Relaxed structures from a DFT study of Ga at the Σ7 (321)[-111] symmetric tilt grain boundary in fcc Al

They can include metastable forms and reference structures, such as a clean host or a free molecule. Learned potentials proposed many of the starting structures, and made any amorphous part.

A periodic cell (207 Al and 1 Ga atoms), relaxed in r2SCAN with the first 28 atoms held:
208
Lattice="9.2253 -4.3147 0 9.2253 8.6294 0 0 0 28.6391" pbc="T T T"
Al 3.16 0 0.498
Al 10.078 0 0.498
Al 7.772 4.315 0.498
Al 14.691 4.314 0.498
Al 10.19 -2.713 0.655
Al 7.884 1.602 0.655
Al 14.803 1.602 0.655
Al 12.497 5.917 0.655
Al 7.652 -1.274 1.023
Al 5.346 3.041 1.023
Al 12.265 3.041 1.023
Al 9.959 7.356 1.023
Al 5.524 0.343 1.956
Al 12.442 0.342 1.956
Al 10.136 4.657 1.956
Al 17.055 4.657 1.956
Al 3.689 -1.026 26.801
Al 10.607 -1.027 26.801
Al 8.301 3.288 26.801
Al 15.22 3.288 26.801
Al 6.038 -2.318 27.451
Al 3.732 1.997 27.451
Al 10.65 1.996 27.451
Al 8.344 6.311 27.451
Al 5.859 0.366 27.942
Al 12.777 0.365 27.942
Al 10.471 4.68 27.942
Al 17.39 4.68 27.942
Al 5.511 -2.417 2.427
Al 3.205 1.897 2.427
Al 10.124 1.898 2.427
Al 7.818 6.212 2.427
Al 3.191 -0.973 2.989
Al 10.111 -0.973 2.989
Al 7.804 3.342 2.989
Al 14.723 3.341 2.989
Al 0.919 0.583 3.423
Al 7.839 0.583 3.422
Al 5.532 4.898 3.423
Al 12.451 4.898 3.422
Al 7.823 -2.149 4.005
Al 5.516 2.166 4.006
Al 12.435 2.166 4.005
Al 10.129 6.481 4.005
Al 5.513 -0.61 4.577
Al 12.432 -0.61 4.578
Al 10.126 3.705 4.577
Al 17.045 3.704 4.577
Al 3.205 0.918 5.083
Al 10.125 0.917 5.085
Al 7.818 5.232 5.084
Al 14.737 5.232 5.083
Al 10.122 -1.867 5.63
Al 7.816 2.448 5.629
Al 14.735 2.448 5.63
Al 12.43 6.763 5.628
Al 0.906 -0.31 6.152
Al 7.826 -0.31 6.152
Al 5.518 4.004 6.154
Al 12.439 4.005 6.151
Al 7.813 -3.087 6.694
Al 5.506 1.228 6.694
Al 12.425 1.228 6.697
Al 10.12 5.543 6.695
Al 5.514 -1.548 7.227
Al 3.206 2.768 7.23
Al 10.126 2.768 7.225
Al 7.82 7.081 7.228
Al 3.204 -0.009 7.766
Al 10.122 -0.011 7.774
Al 7.817 4.305 7.769
Al 14.737 4.305 7.768
Al 10.121 -2.791 8.302
Al 7.814 1.524 8.299
Al 14.732 1.525 8.302
Al 12.429 5.837 8.298
Al 7.829 -1.248 8.837
Al 5.519 3.067 8.841
Al 12.439 3.068 8.838
Al 10.133 7.381 8.836
Al 5.503 0.288 9.381
Al 12.419 0.288 9.387
Al 10.118 4.599 9.387
Al 17.039 4.603 9.384
Al 5.514 -2.45 9.884
Al 3.199 1.861 9.886
Al 10.121 1.864 9.879
Al 7.816 6.176 9.886
Al 10.14 -0.951 10.474
Al 3.224 -0.948 10.451
Al 7.836 3.37 10.457
Al 14.76 3.371 10.458
Al 7.793 0.577 10.947
Al 12.412 4.895 10.95
Al 0.88 0.572 10.956
Al 5.486 4.891 10.955
Al 7.826 -2.173 11.504
Al 5.502 2.141 11.499
Al 12.44 2.154 11.499
Al 10.123 6.455 11.496
Al 5.502 -0.565 12.249
Al 12.401 -0.582 12.244
Al 17.028 3.746 12.252
Al 10.113 3.768 12.276
Al 3.204 0.986 12.473
Ga 10.146 1.053 12.468
Al 7.815 5.314 12.476
Al 14.746 5.321 12.473
Al 7.764 2.29 13.114
Al 14.693 2.287 13.132
Al 12.399 6.612 13.119
Al 10.074 -2.084 13.175
Al 1.032 -0.435 13.633
Al 7.967 -0.402 13.612
Al 5.635 3.917 13.62
Al 12.577 3.929 13.624
Al 3.736 -0.019 14.819
Al 10.633 0.004 14.776
Al 8.357 4.279 14.808
Al 15.253 4.292 14.817
Al 5.935 -1.619 14.977
Al 3.6 2.699 14.967
Al 10.581 2.733 15.042
Al 8.218 6.995 14.981
Al 6.157 1.265 15.334
Al 10.769 5.595 15.346
Al 8.443 -3.077 15.384
Al 13.07 1.256 15.353
Al 1.375 -0.345 16.284
Al 8.291 -0.349 16.263
Al 5.985 3.962 16.272
Al 12.906 3.972 16.284
Al 10.602 -1.901 16.733
Al 8.299 2.401 16.749
Al 15.213 2.401 16.75
Al 12.915 6.721 16.75
Al 3.7 0.967 17.304
Al 10.619 0.954 17.297
Al 8.315 5.273 17.302
Al 15.236 5.276 17.308
Al 5.976 -0.594 17.741
Al 12.893 -0.596 17.739
Al 17.506 3.713 17.749
Al 10.588 3.718 17.758
Al 8.299 -2.175 18.323
Al 5.99 2.137 18.323
Al 12.908 2.135 18.325
Al 10.604 6.452 18.325
Al 1.378 0.601 18.895
Al 8.297 0.594 18.892
Al 5.991 4.91 18.895
Al 12.91 4.912 18.9
Al 3.685 -0.932 19.404
Al 10.606 -0.933 19.403
Al 8.297 3.381 19.405
Al 15.217 3.381 19.406
Al 5.994 -2.46 19.949
Al 3.688 1.854 19.948
Al 10.605 1.851 19.948
Al 8.3 6.167 19.948
Al 5.985 0.295 20.474
Al 12.903 0.294 20.473
Al 10.597 4.61 20.479
Al 17.516 4.61 20.474
Al 8.304 -1.245 21.016
Al 5.997 3.069 21.015
Al 12.915 3.069 21.017
Al 10.61 7.386 21.016
Al 10.603 -2.786 21.549
Al 8.297 1.528 21.548
Al 15.216 1.528 21.549
Al 12.91 5.844 21.551
Al 3.687 -0.01 22.089
Al 10.606 -0.011 22.09
Al 8.3 4.303 22.091
Al 15.219 4.304 22.09
Al 5.995 -1.546 22.623
Al 3.688 2.768 22.623
Al 10.607 2.767 22.623
Al 8.301 7.082 22.623
Al 8.288 -3.089 23.161
Al 5.981 1.226 23.161
Al 12.9 1.226 23.161
Al 10.594 5.541 23.162
Al 1.388 -0.312 23.708
Al 8.308 -0.312 23.709
Al 6.001 4.002 23.709
Al 12.92 4.003 23.709
Al 10.606 -1.889 24.208
Al 8.3 2.426 24.208
Al 15.218 2.426 24.208
Al 12.912 6.741 24.208
Al 3.669 0.921 24.78
Al 10.589 0.921 24.782
Al 8.282 5.236 24.781
Al 15.201 5.236 24.782
Al 6.016 -0.602 25.276
Al 12.934 -0.602 25.276
Al 10.628 3.713 25.276
Al 17.547 3.713 25.276
Al 8.302 -2.169 25.828
Al 5.996 2.146 25.828
Al 12.915 2.146 25.829
Al 10.608 6.462 25.829
Al 1.396 0.542 26.572
Al 8.315 0.541 26.573
Al 6.008 4.856 26.572
Al 12.928 4.857 26.574

A periodic cell (207 Al and 1 Ga atoms), relaxed in r2SCAN with the first 28 atoms held:
208
Lattice="9.2253 -4.3147 0 9.2253 8.6294 0 0 0 28.6391" pbc="T T T"
Al 3.16 0 0.498
Al 10.078 0 0.498
Al 7.772 4.315 0.498
Al 14.691 4.314 0.498
Al 10.19 -2.713 0.655
Al 7.884 1.602 0.655
Al 14.803 1.602 0.655
Al 12.497 5.917 0.655
Al 7.652 -1.274 1.023
Al 5.346 3.041 1.023
Al 12.265 3.041 1.023
Al 9.959 7.356 1.023
Al 5.524 0.343 1.956
Al 12.442 0.342 1.956
Al 10.136 4.657 1.956
Al 17.055 4.657 1.956
Al 3.689 -1.026 26.801
Al 10.607 -1.027 26.801
Al 8.301 3.288 26.801
Al 15.22 3.288 26.801
Al 6.038 -2.318 27.451
Al 3.732 1.997 27.451
Al 10.65 1.996 27.451
Al 8.344 6.311 27.451
Al 5.859 0.366 27.942
Al 12.777 0.365 27.942
Al 10.471 4.68 27.942
Al 17.39 4.68 27.942
Al 5.51 -2.417 2.426
Al 3.204 1.898 2.425
Al 10.123 1.898 2.425
Al 7.817 6.213 2.425
Al 3.19 -0.974 2.988
Al 10.109 -0.974 2.987
Al 7.802 3.342 2.987
Al 14.721 3.342 2.989
Al 0.918 0.583 3.421
Al 7.837 0.584 3.42
Al 5.53 4.899 3.421
Al 12.449 4.898 3.421
Al 7.82 -2.149 4.003
Al 5.513 2.167 4.003
Al 12.432 2.166 4.004
Al 10.126 6.481 4.004
Al 5.51 -0.611 4.575
Al 12.428 -0.61 4.575
Al 10.122 3.705 4.574
Al 17.042 3.705 4.576
Al 3.201 0.917 5.081
Al 10.12 0.918 5.08
Al 7.814 5.234 5.08
Al 14.733 5.232 5.082
Al 10.118 -1.867 5.626
Al 7.811 2.449 5.626
Al 14.731 2.449 5.629
Al 12.425 6.763 5.628
Al 7.82 -0.311 6.149
Al 5.513 4.006 6.149
Al 0.901 -0.31 6.15
Al 12.433 4.006 6.151
Al 7.807 -3.088 6.693
Al 5.499 1.228 6.691
Al 12.42 1.229 6.693
Al 10.114 5.545 6.692
Al 5.507 -1.548 7.226
Al 3.199 2.768 7.225
Al 10.12 2.769 7.222
Al 7.814 7.083 7.229
Al 3.197 -0.01 7.766
Al 10.116 -0.012 7.763
Al 7.809 4.308 7.763
Al 14.73 4.306 7.769
Al 10.113 -2.793 8.297
Al 7.805 1.524 8.291
Al 14.725 1.526 8.298
Al 12.421 5.84 8.299
Al 7.818 -1.251 8.835
Al 5.509 3.068 8.832
Al 12.431 3.069 8.836
Al 10.125 7.383 8.839
Al 5.492 0.287 9.379
Al 12.414 0.288 9.382
Al 10.109 4.605 9.377
Al 17.028 4.602 9.385
Al 5.502 -2.451 9.887
Al 3.192 1.863 9.882
Al 10.11 1.861 9.869
Al 7.807 6.179 9.887
Al 7.819 3.372 10.44
Al 10.132 -0.951 10.451
Al 3.215 -0.945 10.459
Al 14.746 3.37 10.46
Al 7.781 0.573 10.935
Al 0.869 0.579 10.954
Al 5.48 4.896 10.95
Al 12.401 4.896 10.951
Al 7.809 -2.172 11.508
Al 5.493 2.145 11.492
Al 12.416 2.147 11.5
Al 10.113 6.457 11.504
Al 10.09 3.735 12.2
Al 5.487 -0.566 12.254
Al 12.405 -0.561 12.253
Al 17.018 3.745 12.255
Al 10.107 0.987 12.446
Al 3.199 1.005 12.476
Al 7.811 5.312 12.479
Al 14.727 5.315 12.479
Al 10.08 -2.017 13.135
Al 7.752 2.296 13.088
Al 14.676 2.292 13.129
Al 12.377 6.603 13.129
Al 1.033 -0.391 13.625
Al 7.953 -0.382 13.622
Al 5.64 3.921 13.623
Al 12.546 3.92 13.632
Al 3.747 -0.023 14.813
Al 10.654 0.007 14.812
Al 8.367 4.269 14.808
Al 15.277 4.289 14.815
Al 5.943 -1.623 14.985
Al 3.619 2.694 14.98
Ga 10.555 2.698 14.98
Al 8.246 6.992 14.979
Al 6.172 1.266 15.339
Al 8.47 -3.058 15.35
Al 13.1 1.25 15.364
Al 10.78 5.598 15.379
Al 8.3 -0.35 16.278
Al 1.385 -0.342 16.281
Al 6.005 3.957 16.278
Al 12.933 3.979 16.288
Al 10.614 -1.904 16.744
Al 15.237 2.398 16.75
Al 8.31 2.397 16.765
Al 12.929 6.727 16.759
Al 3.714 0.962 17.305
Al 10.631 0.951 17.325
Al 8.336 5.266 17.301
Al 15.251 5.276 17.308
Al 5.989 -0.596 17.749
Al 12.907 -0.599 17.746
Al 17.521 3.713 17.746
Al 10.607 3.716 17.765
Al 8.312 -2.178 18.327
Al 6.002 2.135 18.331
Al 12.923 2.136 18.324
Al 10.619 6.452 18.329
Al 1.39 0.598 18.898
Al 8.306 0.593 18.907
Al 6.004 4.908 18.897
Al 12.925 4.914 18.905
Al 3.697 -0.932 19.411
Al 10.616 -0.936 19.41
Al 8.309 3.38 19.413
Al 15.23 3.38 19.405
Al 8.312 6.165 19.948
Al 6.005 -2.462 19.952
Al 3.697 1.853 19.952
Al 10.616 1.851 19.96
Al 5.992 0.293 20.48
Al 12.914 0.294 20.476
Al 10.608 4.61 20.48
Al 17.526 4.608 20.476
Al 8.312 -1.247 21.021
Al 6.005 3.069 21.02
Al 12.926 3.069 21.018
Al 10.618 7.385 21.019
Al 10.612 -2.788 21.553
Al 8.305 1.527 21.556
Al 15.225 1.528 21.55
Al 12.919 5.843 21.555
Al 3.695 -0.011 22.095
Al 10.614 -0.013 22.094
Al 8.307 4.304 22.093
Al 15.227 4.303 22.092
Al 6.002 -1.548 22.627
Al 3.695 2.767 22.625
Al 10.614 2.768 22.628
Al 8.308 7.082 22.625
Al 8.294 -3.09 23.164
Al 5.987 1.225 23.165
Al 12.907 1.225 23.164
Al 10.6 5.541 23.164
Al 1.393 -0.313 23.712
Al 8.313 -0.313 23.712
Al 6.006 4.002 23.711
Al 12.926 4.002 23.711
Al 10.61 -1.89 24.21
Al 8.304 2.426 24.21
Al 15.223 2.426 24.209
Al 12.917 6.74 24.21
Al 3.673 0.92 24.783
Al 10.593 0.921 24.783
Al 8.285 5.236 24.783
Al 15.205 5.236 24.783
Al 6.019 -0.602 25.278
Al 12.937 -0.603 25.278
Al 10.631 3.713 25.278
Al 17.55 3.712 25.278
Al 8.304 -2.169 25.83
Al 5.997 2.146 25.83
Al 12.917 2.146 25.83
Al 10.61 6.461 25.83
Al 1.397 0.542 26.574
Al 8.316 0.541 26.574
Al 6.01 4.857 26.573
Al 12.929 4.856 26.574

A periodic cell (207 Al and 1 Ga atoms), relaxed in r2SCAN with the first 28 atoms held:
208
Lattice="9.2253 -4.3147 0 9.2253 8.6294 0 0 0 28.6391" pbc="T T T"
Al 3.16 0 0.498
Al 10.078 0 0.498
Al 7.772 4.315 0.498
Al 14.691 4.314 0.498
Al 10.19 -2.713 0.655
Al 7.884 1.602 0.655
Al 14.803 1.602 0.655
Al 12.497 5.917 0.655
Al 7.652 -1.274 1.023
Al 5.346 3.041 1.023
Al 12.265 3.041 1.023
Al 9.959 7.356 1.023
Al 5.524 0.343 1.956
Al 12.442 0.342 1.956
Al 10.136 4.657 1.956
Al 17.055 4.657 1.956
Al 3.689 -1.026 26.801
Al 10.607 -1.027 26.801
Al 8.301 3.288 26.801
Al 15.22 3.288 26.801
Al 6.038 -2.318 27.451
Al 3.732 1.997 27.451
Al 10.65 1.996 27.451
Al 8.344 6.311 27.451
Al 5.859 0.366 27.942
Al 12.777 0.365 27.942
Al 10.471 4.68 27.942
Al 17.39 4.68 27.942
Al 5.512 -2.417 2.426
Al 3.205 1.898 2.427
Al 10.125 1.898 2.426
Al 7.818 6.213 2.426
Al 3.193 -0.972 2.989
Al 10.112 -0.972 2.989
Al 7.806 3.343 2.988
Al 14.725 3.342 2.989
Al 0.92 0.585 3.421
Al 7.84 0.585 3.421
Al 5.533 4.899 3.422
Al 12.452 4.899 3.421
Al 7.824 -2.147 4.003
Al 5.517 2.168 4.003
Al 12.437 2.167 4.005
Al 10.13 6.483 4.003
Al 5.515 -0.609 4.575
Al 12.433 -0.609 4.577
Al 10.128 3.706 4.576
Al 17.046 3.705 4.575
Al 3.207 0.92 5.082
Al 10.126 0.919 5.084
Al 7.821 5.235 5.082
Al 14.74 5.234 5.082
Al 10.124 -1.864 5.63
Al 14.738 2.45 5.628
Al 7.819 2.451 5.625
Al 12.431 6.765 5.627
Al 0.908 -0.308 6.149
Al 7.826 -0.308 6.149
Al 5.522 4.006 6.151
Al 12.442 4.008 6.151
Al 7.816 -3.084 6.692
Al 5.508 1.23 6.691
Al 12.429 1.231 6.695
Al 10.123 5.547 6.692
Al 5.515 -1.545 7.224
Al 3.21 2.77 7.228
Al 10.131 2.773 7.225
Al 7.822 7.086 7.226
Al 3.204 -0.007 7.765
Al 10.125 -0.005 7.769
Al 7.821 4.311 7.764
Al 14.74 4.31 7.768
Al 10.122 -2.789 8.298
Al 7.819 1.533 8.286
Al 14.738 1.527 8.299
Al 12.431 5.844 8.299
Al 7.829 -1.251 8.828
Al 5.527 3.067 8.838
Al 12.446 3.073 8.836
Al 10.137 7.385 8.836
Al 5.498 0.29 9.377
Al 12.431 0.29 9.383
Al 10.122 4.608 9.379
Al 17.039 4.606 9.383
Al 5.512 -2.446 9.887
Al 3.205 1.863 9.883
Al 10.136 1.872 9.881
Al 7.82 6.182 9.884
Al 3.225 -0.942 10.461
Al 10.154 -0.947 10.453
Al 7.839 3.383 10.451
Al 14.759 3.374 10.457
Al 0.879 0.578 10.949
Ga 7.788 0.578 10.935
Al 5.497 4.898 10.95
Al 12.412 4.895 10.951
Al 7.816 -2.172 11.507
Al 5.503 2.15 11.504
Al 12.435 2.144 11.501
Al 10.124 6.457 11.503
Al 10.107 3.741 12.244
Al 17.028 3.749 12.249
Al 5.479 -0.566 12.277
Al 12.421 -0.56 12.254
Al 3.202 1.01 12.476
Al 10.134 0.999 12.476
Al 7.825 5.318 12.476
Al 14.738 5.318 12.477
Al 10.079 -2.012 13.118
Al 7.788 2.29 13.124
Al 14.701 2.292 13.128
Al 12.383 6.602 13.13
Al 1.033 -0.386 13.622
Al 7.956 -0.396 13.635
Al 5.658 3.917 13.622
Al 12.566 3.916 13.622
Al 3.729 -0.022 14.817
Al 10.653 -0.024 14.822
Al 8.345 4.292 14.82
Al 15.265 4.293 14.819
Al 5.929 -1.623 14.991
Al 3.629 2.692 14.983
Al 10.545 2.692 14.987
Al 8.239 7.008 14.982
Al 8.464 -3.055 15.346
Al 6.159 1.256 15.335
Al 13.078 1.257 15.339
Al 10.768 5.571 15.35
Al 1.369 -0.356 16.278
Al 8.29 -0.356 16.286
Al 5.984 3.957 16.278
Al 12.901 3.958 16.278
Al 8.296 2.397 16.749
Al 15.215 2.397 16.748
Al 10.605 -1.917 16.751
Al 12.908 6.713 16.75
Al 3.701 0.957 17.309
Al 10.62 0.957 17.311
Al 8.312 5.272 17.309
Al 15.231 5.271 17.311
Al 5.972 -0.601 17.748
Al 12.892 -0.601 17.745
Al 10.585 3.713 17.746
Al 17.504 3.713 17.745
Al 8.297 -2.184 18.328
Al 5.991 2.132 18.327
Al 12.91 2.132 18.328
Al 10.602 6.447 18.327
Al 1.376 0.591 18.898
Al 8.295 0.592 18.9
Al 5.989 4.906 18.898
Al 12.907 4.906 18.898
Al 3.684 -0.937 19.407
Al 10.603 -0.937 19.408
Al 8.297 3.378 19.407
Al 15.216 3.377 19.407
Al 5.992 -2.465 19.951
Al 3.686 1.85 19.951
Al 10.605 1.85 19.951
Al 8.299 6.165 19.951
Al 5.983 0.291 20.477
Al 12.902 0.291 20.476
Al 10.595 4.606 20.477
Al 17.515 4.605 20.477
Al 8.302 -1.248 21.018
Al 5.996 3.067 21.018
Al 12.914 3.067 21.018
Al 10.608 7.381 21.019
Al 10.602 -2.79 21.551
Al 8.296 1.526 21.552
Al 15.215 1.525 21.551
Al 12.909 5.84 21.551
Al 3.686 -0.014 22.092
Al 10.605 -0.014 22.092
Al 8.299 4.301 22.092
Al 15.218 4.301 22.092
Al 5.994 -1.55 22.625
Al 3.687 2.765 22.625
Al 10.606 2.766 22.625
Al 8.3 7.08 22.625
Al 8.287 -3.091 23.163
Al 5.98 1.224 23.163
Al 12.899 1.224 23.163
Al 10.593 5.538 23.163
Al 1.388 -0.315 23.71
Al 8.307 -0.314 23.71
Al 6 4.001 23.71
Al 12.919 4.001 23.71
Al 10.605 -1.891 24.209
Al 8.299 2.424 24.209
Al 15.218 2.424 24.209
Al 12.911 6.739 24.209
Al 3.669 0.92 24.782
Al 10.588 0.92 24.782
Al 8.281 5.235 24.782
Al 15.201 5.234 24.782
Al 6.015 -0.603 25.277
Al 12.934 -0.603 25.277
Al 10.628 3.712 25.277
Al 17.547 3.711 25.277
Al 8.302 -2.169 25.829
Al 5.995 2.146 25.829
Al 12.914 2.146 25.829
Al 10.608 6.46 25.83
Al 1.396 0.541 26.573
Al 8.314 0.541 26.573
Al 6.008 4.856 26.573
Al 12.927 4.856 26.573

A periodic cell (208 Al and 1 Ga atoms), relaxed in r2SCAN with the first 28 atoms held:
209
Lattice="9.2253 -4.3147 0 9.2253 8.6294 0 0 0 28.6391" pbc="T T T"
Al 3.16 0 0.498
Al 10.078 0 0.498
Al 7.772 4.315 0.498
Al 14.691 4.314 0.498
Al 10.19 -2.713 0.655
Al 7.884 1.602 0.655
Al 14.803 1.602 0.655
Al 12.497 5.917 0.655
Al 7.652 -1.274 1.023
Al 5.346 3.041 1.023
Al 12.265 3.041 1.023
Al 9.959 7.356 1.023
Al 5.524 0.343 1.956
Al 12.442 0.342 1.956
Al 10.136 4.657 1.956
Al 17.055 4.657 1.956
Al 3.689 -1.026 26.801
Al 10.607 -1.027 26.801
Al 8.301 3.288 26.801
Al 15.22 3.288 26.801
Al 6.038 -2.318 27.451
Al 3.732 1.997 27.451
Al 10.65 1.996 27.451
Al 8.344 6.311 27.451
Al 5.859 0.366 27.942
Al 12.777 0.365 27.942
Al 10.471 4.68 27.942
Al 17.39 4.68 27.942
Al 5.523 -2.415 2.414
Al 3.216 1.899 2.411
Al 10.134 1.899 2.415
Al 7.829 6.213 2.415
Al 3.208 -0.976 2.977
Al 10.126 -0.975 2.976
Al 7.819 3.339 2.977
Al 14.74 3.338 2.977
Al 0.938 0.581 3.404
Al 7.854 0.58 3.4
Al 5.549 4.895 3.401
Al 12.469 4.896 3.396
Al 7.843 -2.148 3.986
Al 5.537 2.166 3.986
Al 12.456 2.168 3.983
Al 10.15 6.481 3.987
Al 5.541 -0.614 4.56
Al 12.458 -0.614 4.552
Al 10.151 3.702 4.558
Al 17.071 3.702 4.557
Al 3.236 0.915 5.054
Al 10.151 0.915 5.057
Al 7.848 5.231 5.059
Al 14.769 5.232 5.054
Al 10.155 -1.871 5.6
Al 7.848 2.444 5.603
Al 14.769 2.446 5.598
Al 12.463 6.757 5.599
Al 0.943 -0.315 6.123
Al 7.861 -0.313 6.122
Al 5.557 3.999 6.122
Al 12.474 4.008 6.106
Al 12.464 1.225 6.646
Al 7.854 -3.089 6.659
Al 5.547 1.222 6.663
Al 10.16 5.541 6.665
Al 5.56 -1.551 7.2
Al 3.251 2.759 7.184
Al 10.163 2.763 7.192
Al 7.867 7.078 7.198
Al 3.252 -0.025 7.719
Al 10.169 -0.017 7.733
Al 7.866 4.298 7.736
Al 14.79 4.31 7.719
Al 10.168 -2.8 8.259
Al 7.861 1.516 8.266
Al 14.787 1.522 8.253
Al 12.481 5.84 8.263
Al 12.489 3.088 8.738
Al 7.874 -1.259 8.803
Al 5.575 3.055 8.799
Al 10.189 7.375 8.808
Al 5.567 0.277 9.347
Al 12.482 0.282 9.304
Al 10.175 4.599 9.35
Al 17.104 4.604 9.342
Al 3.266 1.808 9.803
Al 10.172 1.847 9.842
Al 7.885 6.172 9.845
Al 5.571 -2.459 9.862
Al 3.286 -0.955 10.416
Al 10.185 -0.957 10.397
Al 7.896 3.357 10.42
Al 14.821 3.387 10.374
Al 0.959 0.58 10.923
Al 7.859 0.567 10.926
Al 5.577 4.891 10.888
Al 12.48 4.91 10.922
Al 12.49 2.206 11.296
Al 7.894 -2.18 11.48
Al 5.598 2.116 11.473
Al 10.199 6.448 11.477
Al 12.5 -0.737 11.933
Al 17.146 3.742 12.142
Al 5.568 -0.588 12.187
Al 10.171 3.716 12.168
Al 3.281 0.942 12.45
Al 10.185 0.942 12.434
Al 7.907 5.287 12.443
Al 14.82 5.297 12.454
Al 14.89 2.415 12.979
Al 10.188 -1.997 13.103
Al 7.878 2.284 13.126
Al 12.472 6.648 13.109
Al 1.058 -0.398 13.616
Al 7.979 -0.429 13.621
Ga 12.631 1.185 13.634
Al 5.69 3.896 13.579
Al 12.583 3.975 13.596
Al 8.276 4.319 14.845
Al 3.698 0.009 14.853
Al 10.489 -0.006 14.901
Al 15.187 4.297 14.854
Al 5.886 -1.613 14.959
Al 3.56 2.732 14.97
Al 10.51 2.752 15
Al 8.185 7.041 14.953
Al 8.438 -3.032 15.302
Al 6.134 1.28 15.29
Al 10.734 5.613 15.299
Al 12.892 1.209 16.057
Al 8.192 -0.363 16.312
Al 1.321 -0.338 16.285
Al 5.919 3.96 16.291
Al 12.844 3.991 16.308
Al 10.556 -1.909 16.796
Al 8.245 2.409 16.766
Al 15.196 2.43 16.812
Al 12.859 6.728 16.759
Al 3.653 0.964 17.336
Al 8.266 5.288 17.331
Al 15.191 5.294 17.33
Al 10.525 0.957 17.396
Al 5.911 -0.589 17.766
Al 10.531 3.73 17.779
Al 17.47 3.734 17.761
Al 12.849 -0.677 17.913
Al 10.557 6.462 18.339
Al 8.25 -2.176 18.36
Al 5.954 2.139 18.353
Al 12.856 2.199 18.51
Al 1.334 0.598 18.924
Al 8.231 0.597 18.935
Al 5.949 4.918 18.936
Al 12.866 4.934 18.926
Al 3.641 -0.928 19.431
Al 8.254 3.391 19.433
Al 15.188 3.403 19.45
Al 10.549 -0.934 19.458
Al 5.953 -2.452 19.972
Al 3.648 1.829 20.016
Al 10.551 1.859 20.008
Al 8.264 6.178 19.974
Al 5.945 0.298 20.504
Al 12.864 0.297 20.545
Al 10.56 4.62 20.501
Al 17.485 4.617 20.501
Al 5.963 3.074 21.046
Al 10.575 7.389 21.037
Al 8.264 -1.243 21.05
Al 12.882 3.097 21.093
Al 10.568 -2.788 21.581
Al 8.256 1.532 21.581
Al 15.189 1.535 21.581
Al 12.879 5.854 21.577
Al 3.657 -0.013 22.126
Al 10.572 -0.009 22.125
Al 8.271 4.309 22.111
Al 15.196 4.314 22.12
Al 5.969 -1.543 22.644
Al 8.278 7.088 22.643
Al 3.663 2.768 22.661
Al 10.575 2.775 22.655
Al 8.266 -3.086 23.185
Al 5.957 1.229 23.187
Al 12.877 1.232 23.199
Al 10.572 5.548 23.183
Al 1.368 -0.31 23.729
Al 8.287 -0.308 23.734
Al 5.983 4.007 23.732
Al 12.901 4.012 23.745
Al 10.588 -1.888 24.226
Al 8.28 2.429 24.224
Al 15.203 2.429 24.225
Al 12.895 6.743 24.225
Al 3.654 0.924 24.801
Al 10.572 0.927 24.799
Al 8.268 5.241 24.796
Al 15.189 5.24 24.798
Al 6.004 -0.598 25.288
Al 12.925 -0.598 25.295
Al 10.616 3.718 25.29
Al 17.538 3.716 25.289
Al 8.295 -2.165 25.841
Al 5.989 2.15 25.842
Al 12.908 2.151 25.847
Al 10.602 6.464 25.842
Al 1.393 0.542 26.582
Al 8.31 0.542 26.587
Al 6.005 4.858 26.585
Al 12.925 4.856 26.59
